Relaxed structures: R3m GeTe(11-20) on Ia-3 Gd2O3(110)

6 cells of GeTe(11-20) on 2 of Gd2O3(110), with [0001] along [001]; the film is strained by +4.8% and −0.3% in the plane and −0.8% along its normal. The learned potential PET-MAD placed the film on the substrate, for up to three pairs of terminations. DFT then relaxed up to 6 Å on each side of the interface, with the rest of the substrate held and the rest of the film rigid, and the same atoms of each slab alone.

The interface (80 Gd, 66 Ge, 120 O and 66 Te atoms), relaxed in r2SCAN+rVV10:
332
Lattice="6.1873 8.7502 0 -12.3746 8.7502 0 0 0 53.76" pbc="T T F"
O 0.876 4.303 6.603
O -2.218 13.053 6.603
O -8.52 11.083 6.668
O 0.761 11.083 6.668
O -2.565 5.975 6.834
Gd -8.03 8.959 6.802
Gd 1.25 8.959 6.802
O -5.659 14.725 6.834
O -6.801 7.079 6.882
O 2.48 7.079 6.882
Gd 1.564 2.264 6.977
Gd -4.621 6.597 6.992
Gd 4.66 6.597 6.992
Gd -1.53 11.014 6.977
Gd -1.237 4.229 7.138
Gd -4.33 12.979 7.138
O -0.645 2.017 7.174
O -10.089 8.773 7.203
O -0.808 8.773 7.203
O -3.738 10.767 7.174
Gd -7.53 5.41 8.296
Gd 1.751 5.41 8.296
O -3.969 7.934 8.51
O 5.312 7.934 8.51
O -5.194 5.288 8.573
Gd -1.749 7.345 8.586
O -7.052 9.601 8.584
O 2.229 9.601 8.584
O -8.288 14.038 8.573
Gd -4.843 16.096 8.586
Gd -7.906 11.785 8.677
Gd 1.375 11.785 8.677
O -2.598 3.417 8.808
O -0.466 5.474 8.821
O -5.691 12.168 8.808
O -3.559 14.224 8.821
Gd -1.718 1.28 8.908
O 2.132 3.162 8.877
Gd -4.812 10.03 8.908
O -0.961 11.912 8.877
O -10.02 8.64 10.221
O -0.739 8.64 10.221
O -7.184 6.539 10.3
O 2.097 6.539 10.3
Gd -4.848 6.729 10.346
Gd 4.433 6.729 10.346
O -0.471 2.337 10.478
O -3.565 11.087 10.478
Gd -1.538 4.38 10.56
O -2.618 6.421 10.62
Gd -7.742 8.751 10.571
Gd 1.539 8.751 10.571
Gd -4.632 13.13 10.56
O -5.712 15.171 10.62
Gd -10.624 10.786 10.786
Gd -1.343 10.786 10.786
O -8.28 10.966 10.794
O 1.001 10.966 10.794
O -5.444 8.827 10.878
O 3.837 8.827 10.878
O -2.605 3.268 12.231
O -5.177 5.64 12.244
Gd -10.634 7.519 12.16
Gd -1.353 7.519 12.16
O -5.699 12.018 12.231
O -8.271 14.39 12.244
O -0.489 5.318 12.325
O -3.582 14.069 12.325
Gd -1.353 1.368 12.397
Gd -7.54 5.743 12.397
Gd 1.741 5.743 12.397
Gd -4.447 10.118 12.397
O 2.083 3.5 12.469
O -1.01 12.25 12.469
Gd -4.835 3.418 12.635
O -8.425 7.937 12.55
O 0.856 7.937 12.55
O -11.519 9.571 12.563
O -2.238 9.571 12.563
Gd -7.928 12.169 12.635
O -5.331 8.743 13.972
O 3.95 8.743 13.972
Gd -1.741 4.512 14.054
O -2.355 6.801 14.067
Gd -4.835 13.262 14.054
O -5.448 15.552 14.067
O -8.542 10.623 14.197
O 0.739 10.623 14.197
Gd 1.547 2.188 14.292
Gd -4.641 6.563 14.292
Gd 4.641 6.563 14.292
Gd -1.547 10.938 14.292
O -0.739 2.502 14.386
O -3.833 11.252 14.386
O -6.926 6.324 14.517
O 2.355 6.324 14.517
Gd -7.54 8.613 14.529
Gd 1.741 8.613 14.529
O -3.95 4.383 14.611
O -7.043 13.133 14.611
Gd -1.353 0.957 15.948
Gd -4.447 9.707 15.948
O 2.238 3.554 16.02
O -0.856 5.189 16.033
O -0.856 12.304 16.02
O -3.95 13.939 16.033
O -11.365 9.626 16.114
O -2.084 9.626 16.114
Gd -1.741 7.382 16.186
Gd -7.928 11.757 16.186
Gd 1.353 11.757 16.186
Gd -4.835 16.132 16.186
O -4.104 7.485 16.339
O 5.177 7.485 16.339
O -8.792 7.807 16.258
O 0.489 7.807 16.258
Gd -7.928 5.606 16.424
Gd 1.353 5.606 16.424
O -6.676 9.857 16.352
O 2.605 9.857 16.352
Gd 1.353 2.325 17.843
O -3.833 4.3 17.761
Gd -1.741 11.075 17.843
O -6.926 13.05 17.761
O -1.01 2.14 17.856
O -4.104 10.891 17.856
O -6.676 6.7 17.986
O 2.605 6.7 17.986
Gd -1.547 4.375 18.081
Gd -7.734 8.75 18.081
Gd 1.547 8.75 18.081
Gd -4.641 13.125 18.081
O -8.792 10.8 18.175
O 0.489 10.8 18.175
Gd -4.447 6.426 18.318
O -2.084 6.61 18.305
Gd -7.54 15.176 18.318
O -5.177 15.36 18.305
O 0.739 4.45 18.4
O -2.355 13.201 18.4
Gd 1.71 11.906 19.74
O -8.81 7.623 19.804
O 0.479 7.648 19.802
O -11.385 9.994 19.805
Gd -7.518 11.905 19.752
O -6.655 9.686 19.904
O 2.594 9.708 19.872
O -2.036 10.023 19.875
Gd -1.365 1.345 19.955
Gd -7.527 5.73 19.968
Gd 1.776 5.756 19.974
O -4.058 7.891 20.006
O 5.166 7.879 20.038
Gd -4.444 10.139 19.988
O -2.251 3.584 20.132
O -5.326 5.217 20.093
O -5.295 12.335 20.127
O -8.415 13.955 20.129
Gd -1.743 7.795 20.197
Gd -4.863 16.536 20.205
O 0.849 4.422 21.578
Gd -7.944 8.865 21.631
Gd 1.392 8.87 21.616
O -8.568 11.128 21.599
O -2.036 13.03 21.623
O 0.725 11.154 21.672
O -2.302 6.293 21.846
O -5.463 15.038 21.817
Gd -4.673 6.603 21.881
O -6.924 6.863 21.943
Gd -10.819 10.944 21.866
Gd -1.541 10.874 21.915
Gd -1.31 4.259 22.008
Gd 4.62 6.555 21.971
O 2.325 6.865 21.97
O -0.754 1.995 22.072
O -3.806 10.731 22.107
O -10.169 8.758 22.244
Gd -4.441 13.003 22.177
O -0.82 8.72 22.335
O -5.173 5.012 23.289
O 2.557 9.726 23.274
O -3.9 8.091 23.392
O -8.371 13.814 23.425
Gd 1.822 5.239 23.538
Gd -7.447 5.3 23.451
O -7.046 9.539 23.523
O 5.452 7.957 23.598
O -5.789 12.086 23.614
O -3.41 14.43 23.588
Gd -1.898 7.423 23.702
Gd -8.01 11.673 23.723
Gd 1.514 11.729 23.704
Gd -4.783 16.095 23.684
O 2.037 3.099 23.8
O -2.403 3.549 23.88
Gd 4.547 9.88 23.886
Gd -4.993 10.01 23.879
O -0.552 5.504 24.099
O -0.855 11.741 24.175
Ge -1.469 4.391 25.232
Ge -0.703 10.886 25.812
Te -3.321 5.986 26.358
Ge -0.563 2.373 26.52
Te -3.216 10.413 26.469
Ge -6.82 14.741 26.53
Te 2.86 6.003 26.599
Te -9.36 10.299 26.569
Te -3.261 14.848 26.628
Ge -6.717 6.179 26.671
Te 2.944 10.469 26.682
Ge -6.712 10.316 26.76
Te -0.217 12.728 28.294
Ge -3.559 3.825 28.43
Ge -3.533 12.468 28.414
Te -6.378 12.568 28.402
Te -6.387 16.76 28.43
Ge -3.28 8.012 28.487
Te -0.188 8.15 28.507
Ge -9.62 12.321 28.477
Ge 2.641 7.937 28.578
Ge -9.758 7.964 28.567
Te -6.273 8.214 28.55
Te -0.057 3.755 28.698
Ge -0.478 6.112 30.512
Te 2.944 5.938 30.648
Te -3.23 6.029 30.576
Ge -0.401 10.042 30.567
Te -3.192 10.317 30.562
Te 2.921 10.399 30.622
Ge -0.504 1.557 30.692
Ge -6.674 5.749 30.709
Te -9.391 10.317 30.682
Te -3.229 14.646 30.651
Ge -6.672 14.731 30.669
Ge -6.654 10.219 30.819
Ge -3.463 3.454 32.686
Te -0.148 3.75 32.689
Ge -9.65 7.83 32.686
Ge -3.463 7.83 32.686
Ge 2.724 7.83 32.686
Te -6.335 8.125 32.689
Te -0.148 8.125 32.689
Ge -9.65 12.205 32.686
Ge -3.463 12.205 32.686
Te -6.335 12.5 32.689
Te -0.148 12.5 32.689
Te -6.335 16.875 32.689
Ge -0.369 1.267 34.757
Ge -6.557 5.642 34.757
Ge -0.369 5.642 34.757
Te -3.241 5.937 34.76
Te 2.946 5.937 34.76
Ge -6.557 10.017 34.757
Ge -0.369 10.017 34.757
Te -9.428 10.312 34.76
Te -3.241 10.312 34.76
Te 2.946 10.312 34.76
Ge -6.557 14.392 34.757
Te -3.241 14.688 34.76
Ge -3.463 3.454 36.828
Te -0.148 3.75 36.831
Ge -9.65 7.83 36.828
Ge -3.463 7.83 36.828
Ge 2.724 7.83 36.828
Te -6.335 8.125 36.831
Te -0.148 8.125 36.831
Ge -9.65 12.205 36.828
Ge -3.463 12.205 36.828
Te -6.335 12.5 36.831
Te -0.148 12.5 36.831
Te -6.335 16.875 36.831
Ge -0.369 1.267 38.899
Ge -6.557 5.642 38.899
Ge -0.369 5.642 38.899
Te -3.241 5.937 38.902
Te 2.946 5.937 38.902
Ge -6.557 10.017 38.899
Ge -0.369 10.017 38.899
Te -9.428 10.312 38.902
Te -3.241 10.312 38.902
Te 2.946 10.312 38.902
Ge -6.557 14.392 38.899
Te -3.241 14.688 38.902
Ge -3.463 3.454 40.97
Te -0.148 3.75 40.973
Ge -9.65 7.83 40.97
Ge -3.463 7.83 40.97
Ge 2.724 7.83 40.97
Te -6.335 8.125 40.973
Te -0.148 8.125 40.973
Ge -9.65 12.205 40.97
Ge -3.463 12.205 40.97
Te -6.335 12.5 40.973
Te -0.148 12.5 40.973
Te -6.335 16.875 40.973
Ge -0.478 1.38 42.935
Ge -6.666 5.755 42.935
Ge -0.478 5.755 42.935
Ge -6.666 10.13 42.935
Ge -0.478 10.13 42.935
Ge -6.666 14.505 42.935
Te -3.212 5.944 43.027
Te 2.975 5.944 43.027
Te -9.4 10.319 43.027
Te -3.212 10.319 43.027
Te 2.975 10.319 43.027
Te -3.212 14.694 43.027
Te -0.135 3.829 45.221
Te -6.323 8.204 45.221
Te -0.136 8.204 45.221
Te -6.323 12.579 45.221
Te -0.135 12.579 45.221
Te -6.323 16.954 45.221
Ge -3.397 3.678 45.391
Ge -9.584 8.053 45.391
Ge -3.397 8.053 45.391
Ge 2.79 8.053 45.391
Ge -9.584 12.428 45.391
Ge -3.397 12.428 45.391
Ge -0.477 1.596 47.014
Ge -6.664 5.971 47.014
Ge -0.477 5.971 47.014
Ge -6.664 10.346 47.014
Ge -0.477 10.346 47.014
Ge -6.664 14.722 47.014
Te -3.191 5.98 47.248
Te 2.996 5.98 47.248
Te -9.378 10.355 47.248
Te -3.191 10.355 47.248
Te 2.996 10.355 47.248
Te -3.191 14.73 47.248

The strained slab of R3m GeTe(11-20) alone (66 Ge and 66 Te atoms), relaxed in r2SCAN+rVV10:
132
Lattice="6.1873 8.7502 0 -12.3746 8.7502 0 0 0 34.56" pbc="T T F"
Te -3.182 5.983 6.915
Te 3.003 5.982 6.914
Te -9.371 10.358 6.914
Te -3.184 10.358 6.913
Te 3.003 10.355 6.913
Te -3.184 14.732 6.912
Ge -0.514 1.63 7.117
Ge -6.702 6.005 7.117
Ge -0.512 6.005 7.118
Ge -6.701 10.38 7.117
Ge -0.515 10.38 7.116
Ge -6.702 14.755 7.117
Ge -3.429 3.7 8.753
Ge -9.617 8.076 8.753
Ge -3.428 8.078 8.754
Ge 2.758 8.075 8.756
Ge -9.616 12.451 8.755
Ge -3.43 12.452 8.754
Te -0.143 3.852 8.897
Te -6.331 8.228 8.898
Te -0.144 8.228 8.898
Te -6.333 12.602 8.898
Te -0.145 12.602 8.897
Te -6.333 16.977 8.898
Te -3.202 5.945 11.086
Te 2.986 5.944 11.086
Te -9.389 10.32 11.086
Te -3.201 10.319 11.086
Te 2.985 10.319 11.086
Te -3.202 14.695 11.086
Ge -0.49 1.391 11.189
Ge -6.677 5.766 11.189
Ge -0.491 5.766 11.189
Ge -6.677 10.142 11.19
Ge -0.489 10.142 11.189
Ge -6.677 14.516 11.189
Ge -3.458 3.462 13.132
Te -0.142 3.757 13.135
Ge -9.645 7.837 13.132
Ge -3.458 7.837 13.132
Ge 2.73 7.837 13.132
Te -6.329 8.133 13.135
Te -0.142 8.133 13.135
Ge -9.645 12.212 13.132
Ge -3.458 12.212 13.132
Te -6.329 12.508 13.135
Te -0.142 12.508 13.135
Te -6.329 16.883 13.135
Ge -0.364 1.274 15.203
Ge -6.551 5.65 15.203
Ge -0.364 5.65 15.203
Te -3.236 5.945 15.206
Te 2.952 5.945 15.206
Ge -6.551 10.025 15.203
Ge -0.364 10.025 15.203
Te -9.423 10.32 15.206
Te -3.236 10.32 15.206
Te 2.952 10.32 15.206
Ge -6.551 14.4 15.203
Te -3.236 14.695 15.206
Ge -3.458 3.462 17.274
Te -0.142 3.757 17.276
Ge -9.645 7.837 17.274
Ge -3.458 7.837 17.274
Ge 2.73 7.837 17.274
Te -6.329 8.133 17.276
Te -0.142 8.133 17.276
Ge -9.645 12.212 17.274
Ge -3.458 12.212 17.274
Te -6.329 12.508 17.276
Te -0.142 12.508 17.276
Te -6.329 16.883 17.276
Ge -0.364 1.274 19.345
Ge -6.551 5.65 19.345
Ge -0.364 5.65 19.345
Te -3.236 5.945 19.348
Te 2.952 5.945 19.348
Ge -6.551 10.025 19.345
Ge -0.364 10.025 19.345
Te -9.423 10.32 19.348
Te -3.236 10.32 19.348
Te 2.952 10.32 19.348
Ge -6.551 14.4 19.345
Te -3.236 14.695 19.348
Ge -3.458 3.462 21.416
Te -0.142 3.757 21.418
Ge -9.645 7.837 21.416
Ge -3.458 7.837 21.416
Ge 2.73 7.837 21.416
Te -6.329 8.133 21.418
Te -0.142 8.133 21.418
Ge -9.645 12.212 21.416
Ge -3.458 12.212 21.416
Te -6.329 12.508 21.418
Te -0.142 12.508 21.418
Te -6.329 16.883 21.418
Ge -0.473 1.388 23.381
Ge -6.66 5.763 23.381
Ge -0.473 5.763 23.381
Ge -6.66 10.138 23.381
Ge -0.473 10.138 23.381
Ge -6.66 14.513 23.381
Te -3.207 5.951 23.473
Te 2.98 5.951 23.473
Te -9.394 10.326 23.473
Te -3.207 10.326 23.473
Te 2.98 10.326 23.473
Te -3.207 14.701 23.473
Te -0.13 3.836 25.667
Te -6.317 8.211 25.667
Te -0.13 8.211 25.667
Te -6.317 12.586 25.667
Te -0.13 12.586 25.667
Te -6.317 16.962 25.667
Ge -3.392 3.686 25.837
Ge -9.579 8.061 25.837
Ge -3.392 8.061 25.837
Ge 2.796 8.061 25.837
Ge -9.579 12.436 25.837
Ge -3.392 12.436 25.837
Ge -0.472 1.604 27.46
Ge -6.659 5.979 27.46
Ge -0.471 5.979 27.46
Ge -6.659 10.354 27.46
Ge -0.471 10.354 27.46
Ge -6.659 14.729 27.46
Te -3.186 5.988 27.693
Te 3.002 5.988 27.693
Te -9.373 10.363 27.693
Te -3.186 10.363 27.693
Te 3.002 10.363 27.693
Te -3.186 14.738 27.693
